Relaxed surfaces of Ba2IrO3 (Immm)

Miller indices refer to the conventional cell with roughly a = 3.9 Å, b = 4.1 Å, c = 13.6 Å. A slab's termination, or an adsorbate's site, needn't be the most stable one. Unless it was free, the lattice is the bulk crystal's, which may come from another functional.

A (001) slab with CO added as an adsorbate (Ba8CIr4O13), relaxed in RPBE with the first 16 atoms held:
26
Lattice="3.9358 4.1023 0 -3.9358 4.1023 0 0 0 26.8527" pbc="T T F"
O 0 0 6.655
O 0 4.102 6.655
Ba -1.968 2.051 6.771
Ba 1.968 2.051 6.771
O -1.968 4.102 8.75
O 1.968 4.102 8.75
Ir 0 0 8.759
Ir 0 4.102 8.759
Ba -1.968 2.051 10.765
Ba 1.968 2.051 10.765
O 0 0 10.895
O 0 4.102 10.895
O -1.968 2.051 13.458
O 1.968 2.051 13.458
Ba 0 0 13.588
Ba 0 4.102 13.588
Ir -1.968 2.051 15.597
O 0 2.054 15.605
Ir 1.968 2.052 15.597
O 0 6.151 15.604
Ba 0.001 4.104 17.614
Ba 0.001 0.001 17.65
O 1.97 2.061 17.683
O 1.967 6.149 17.683
C -3.638 4.242 21.039
O -3.475 4.342 22.171

A (001) slab with CO added as an adsorbate (Ba8CIr4O13), relaxed in RPBE with the first 16 atoms held:
26
Lattice="3.9358 4.1023 0 -3.9358 4.1023 0 0 0 26.8527" pbc="T T F"
O 0 0 6.655
O 0 4.102 6.655
Ba -1.968 2.051 6.771
Ba 1.968 2.051 6.771
O -1.968 4.102 8.75
O 1.968 4.102 8.75
Ir 0 0 8.759
Ir 0 4.102 8.759
Ba -1.968 2.051 10.765
Ba 1.968 2.051 10.765
O 0 0 10.895
O 0 4.102 10.895
O -1.968 2.051 13.458
O 1.968 2.051 13.458
Ba 0 0 13.588
Ba 0 4.102 13.588
O -0.001 2.047 15.598
Ir -1.969 2.052 15.595
Ir 1.969 2.055 15.594
O 0.001 6.161 15.607
Ba -0.012 4.101 17.632
Ba 3.923 4.109 17.6
O -1.96 2.046 17.68
O 1.95 2.123 17.68
C -1.319 5.234 20.382
O -1.959 5.9 21.064
